Relaxed point defects in Ag3BBe6O9 (P-62m)

Each is one defect in a periodic cell, named by the atoms that it adds and removes. Nearby atoms may have rearranged, and its site needn't be the most stable one. Unless it was free, the lattice is the bulk crystal's, which may come from another functional.

One O vacancy (Ag21B7Be42O62), relaxed in HSE06:
132
Lattice="2.4107 -4.1755 -8.497 0 -8.3511 8.497 -12.0537 4.1755 0" pbc="T T T"
O 0.799 -4.178 -6.439
O -1.612 -2.772 -6.406
O -4.026 -1.386 -6.361
O -6.403 -2.783 -6.226
O -8.801 -1.362 -6.237
Be -8.02 -0.008 -6.214
Be -0.794 -4.174 -5.957
Be 1.626 -5.591 -5.899
Be -3.248 -2.735 -5.874
Be -8.026 -2.778 -5.782
Be -5.653 -1.457 -5.826
O -10.52 1.22 -4.351
O -0.701 -7.163 -4.252
O 1.533 -5.412 -4.31
B -2.436 -4.166 -4.283
O -1.058 -4.165 -4.318
O -3.107 -2.971 -4.257
O -3.099 -5.362 -4.247
B -7.194 -4.2 -4.179
O -5.819 -4.194 -4.168
O -7.872 -3.003 -4.162
O -5.542 -1.163 -4.217
B 1.208 -4.178 -3.907
Be -0.834 -4.164 -2.667
Be -10.352 -1.6 -2.703
Be -0.796 -1.425 -2.677
Be -3.166 -0.003 -2.652
Be -10.344 1.617 -2.744
Be 1.658 -8.389 -2.616
Be -5.622 -6.919 -2.619
Be -0.802 -6.917 -2.638
Be -8.038 -5.605 -2.585
Be -3.218 -5.6 -2.63
Be -5.549 -4.18 -2.584
O 0.818 -4.162 -2.558
Be -8.003 -2.757 -2.606
Be -3.226 -2.738 -2.641
Be -5.643 -1.43 -2.608
O -8.782 1.386 -2.415
O -8.799 -1.385 -2.297
Be -8.042 0.009 -2.321
O -1.584 -2.778 -2.168
O -11.219 2.831 -2.208
O 0.809 -9.769 -2.129
O -1.587 -8.347 -2.121
O -3.986 -6.952 -2.117
O 0.832 -6.984 -2.127
O -6.398 -5.578 -2.069
O -1.576 -5.555 -2.147
O -8.834 -4.177 -2.078
O -3.984 -4.171 -2.11
O -6.398 -2.777 -2.067
O -4.008 -1.389 -2.137
O -6.455 0.008 -2.095
Ag -1.593 -0.017 -0.054
Ag -4.033 -9.754 0.004
Ag 0.812 -9.737 -0.022
Ag -6.418 -8.38 -0.04
Ag -1.599 -8.34 -0.002
Ag -8.829 -6.966 -0.011
Ag -3.996 -6.951 0.006
Ag 0.822 -6.919 0.013
Ag -6.41 -5.571 0.025
Ag -1.559 -5.548 0.004
Ag -8.838 -4.156 0.024
Ag -3.995 -4.17 0.009
Ag -6.433 -2.769 0.041
Ag -1.556 -2.799 -0.014
Ag -8.873 -1.354 0.032
Ag -4.006 -1.401 -0.017
Ag -6.449 0.005 0.046
Ag -8.883 1.357 0.02
Ag -11.222 2.717 -0.009
Ag -11.204 0.006 0.07
O 0.823 -9.744 2.08
O -6.446 -8.342 2.109
O -1.613 -8.344 2.114
O -4.022 -6.953 2.13
O 0.813 -6.948 2.144
O -6.411 -5.56 2.126
O -1.605 -5.568 2.141
O -8.829 -4.172 2.13
O -4.003 -4.171 2.125
O -6.417 -2.782 2.147
O -1.586 -2.775 2.122
O -4.017 -1.398 2.104
O -8.808 -6.973 2.158
O -8.823 -1.392 2.235
O -6.422 0.002 2.156
O -11.248 0.003 2.342
Be 1.6 -11.124 2.566
Be -0.818 -9.771 2.598
Be -3.175 -8.346 2.629
Be -5.642 -6.907 2.627
Be -0.813 -6.905 2.627
Be -8.03 -5.581 2.623
Be -3.221 -5.605 2.631
Be -10.396 -4.157 2.61
Be -5.553 -4.163 2.638
Be -3.206 -2.741 2.621
Be -5.649 -1.432 2.635
Be -0.73 -4.169 2.682
Be -8.059 -2.721 2.669
Be -10.467 -1.402 2.701
Be -7.995 0.005 2.691
O -0.688 -9.529 4.204
O -3.468 -8.339 4.241
B 0.011 -8.345 4.22
O -5.546 -7.154 4.248
O -0.677 -7.155 4.243
O -7.879 -5.343 4.21
O -10.668 -4.169 4.217
B -7.193 -4.152 4.241
B -4.842 -8.335 4.256
O -3.11 -5.37 4.25
O -5.822 -4.162 4.253
B -2.425 -4.178 4.258
O -1.056 -4.178 4.285
O -7.888 -2.974 4.272
O -10.288 -1.214 4.338
Be -0.815 -6.93 5.848
Be -8.005 -5.599 5.805
Be -10.389 -4.144 5.836
Be -5.651 -6.909 5.869
Be -3.232 -5.613 5.859
Be -5.554 -4.163 5.869
O -1.601 -8.361 6.336
O -8.821 -4.182 6.341
O -4.022 -6.961 6.355
O -6.41 -5.558 6.366
O -11.238 -2.781 6.369
Ag -4.018 -6.955 8.47
